Relaxed structures: monolayer α-In2Se3 (tetrahedral In down) on Tl(10-10)

The learned potential PET-MAD placed the sheet on the contact. DFT then relaxed the sheet and the contact's outer planes.

The sheet on a slab of the contact (In16Se24Tl36), relaxed in r2SCAN+rVV10:
76
Lattice="0 6.9764 0 -16.1113 0 0 0 0 30.7931" pbc="T T F"
Tl -13.426 1.744 6.957
Tl -8.056 1.744 6.957
Tl -2.685 1.744 6.957
Tl -13.426 5.232 6.957
Tl -8.056 5.232 6.957
Tl -2.685 5.232 6.957
Tl -10.741 0 8.003
Tl -5.37 0 8.003
Tl 0 0 8.003
Tl -10.741 3.488 8.003
Tl -5.37 3.488 8.003
Tl 0 3.488 8.003
Tl -13.426 0 9.995
Tl -8.056 0 9.995
Tl -2.685 0 9.995
Tl -13.426 3.488 9.995
Tl -8.056 3.488 9.995
Tl -2.685 3.488 9.995
Tl -10.741 1.744 11.079
Tl -5.37 1.744 11.079
Tl 0 1.744 11.079
Tl -10.741 5.232 11.079
Tl -5.37 5.232 11.079
Tl 0 5.232 11.079
Tl -13.445 1.69 13.102
Tl -8.046 1.685 13.103
Tl -2.681 1.694 13.095
Tl -13.411 5.181 13.098
Tl -8.066 5.182 13.096
Tl -2.696 5.17 13.105
Tl -10.736 3.428 14.112
Tl -5.389 3.445 14.101
Tl -16.105 3.461 14.085
Tl -5.355 6.93 14.1
Tl -0.013 6.917 14.112
Tl -10.747 6.952 14.084
Se -12.473 1.768 17.005
Se -8.443 1.769 16.992
Se -14.482 5.256 17.01
Se -6.436 5.254 17.047
Se -2.402 5.257 16.993
Se -4.408 1.766 17.053
Se -0.392 1.765 17.083
Se -10.454 5.253 17.085
In -14.463 0.596 18.292
In -10.452 0.63 18.285
In -6.447 0.614 18.288
In -2.409 0.578 18.307
In -12.492 4.081 18.294
In -8.434 4.068 18.305
In -4.399 4.105 18.288
In -0.394 4.117 18.286
Se -14.476 0.602 20.806
Se -10.448 0.619 20.798
Se -6.421 0.609 20.802
Se -2.394 0.595 20.819
Se -12.464 4.089 20.807
Se -8.433 4.084 20.817
Se -4.406 4.099 20.802
Se -0.38 4.106 20.799
In -14.467 2.937 22.482
In -10.444 2.93 22.496
In -6.422 2.932 22.491
In -2.392 2.939 22.481
In -12.465 6.426 22.48
In -8.428 6.427 22.48
In -4.399 6.42 22.493
In -0.378 6.418 22.496
Se -12.461 1.769 23.804
Se -8.431 1.766 23.81
Se -4.404 1.774 23.799
Se -0.374 1.777 23.792
Se -14.471 5.258 23.803
Se -10.447 5.266 23.79
Se -6.418 5.262 23.799
Se -2.39 5.254 23.812

The sheet on a slab of the contact (In16Se24Tl48), relaxed in r2SCAN+rVV10:
88
Lattice="0 6.9764 0 -16.1113 0 0 0 0 34.0257" pbc="T T F"
Tl -13.426 0 7.314
Tl -8.056 0 7.314
Tl -2.685 0 7.314
Tl -13.426 3.488 7.314
Tl -8.056 3.488 7.314
Tl -2.685 3.488 7.314
Tl -10.741 1.744 8.258
Tl -5.37 1.744 8.258
Tl 0 1.744 8.258
Tl -10.741 5.232 8.258
Tl -5.37 5.232 8.258
Tl 0 5.232 8.258
Tl -13.426 1.744 10.333
Tl -8.056 1.744 10.333
Tl -2.685 1.744 10.333
Tl -13.426 5.232 10.333
Tl -8.056 5.232 10.333
Tl -2.685 5.232 10.333
Tl -10.741 0 11.265
Tl -5.37 0 11.265
Tl 0 0 11.265
Tl -10.741 3.488 11.265
Tl -5.37 3.488 11.265
Tl 0 3.488 11.265
Tl -13.426 0 13.309
Tl -8.056 0 13.309
Tl -2.685 0 13.309
Tl -13.426 3.488 13.309
Tl -8.056 3.488 13.309
Tl -2.685 3.488 13.309
Tl -10.741 1.744 14.235
Tl -5.37 1.744 14.235
Tl 0 1.744 14.235
Tl -10.741 5.232 14.235
Tl -5.37 5.232 14.235
Tl 0 5.232 14.235
Tl -13.441 1.748 16.37
Tl -8.048 1.736 16.384
Tl -2.677 1.751 16.354
Tl -13.41 5.237 16.368
Tl -8.066 5.238 16.355
Tl -2.69 5.226 16.384
Tl -10.748 0.009 17.224
Tl -16.102 3.496 17.222
Tl -10.736 3.474 17.227
Tl -5.382 3.486 17.219
Tl -5.357 6.972 17.22
Tl -0.005 6.964 17.226
Se -12.472 1.719 20.096
Se -8.44 1.719 20.082
Se -4.408 1.718 20.139
Se -14.479 5.208 20.101
Se -6.433 5.206 20.133
Se -2.4 5.208 20.081
Se -0.389 1.716 20.172
Se -10.451 5.205 20.175
In -14.461 0.546 21.391
In -2.409 0.529 21.4
In -10.45 0.582 21.385
In -6.444 0.564 21.387
In -12.49 4.032 21.392
In -8.429 4.018 21.4
In -4.397 4.055 21.386
In -0.392 4.069 21.385
Se -14.481 0.563 23.903
Se -10.454 0.579 23.897
Se -6.428 0.571 23.899
Se -2.4 0.557 23.911
Se -8.44 4.046 23.91
Se -12.471 4.05 23.904
Se -4.412 4.06 23.898
Se -0.386 4.066 23.897
In -14.477 2.895 25.584
In -10.454 2.888 25.596
In -6.432 2.892 25.59
In -2.402 2.898 25.581
In -12.475 6.384 25.583
In -8.438 6.386 25.581
In -4.408 6.38 25.591
In -0.387 6.377 25.596
Se -12.47 1.728 26.904
Se -8.44 1.725 26.908
Se -4.413 1.733 26.896
Se -0.385 1.735 26.89
Se -14.482 5.217 26.903
Se -10.456 5.223 26.889
Se -6.427 5.22 26.897
Se -2.4 5.213 26.908
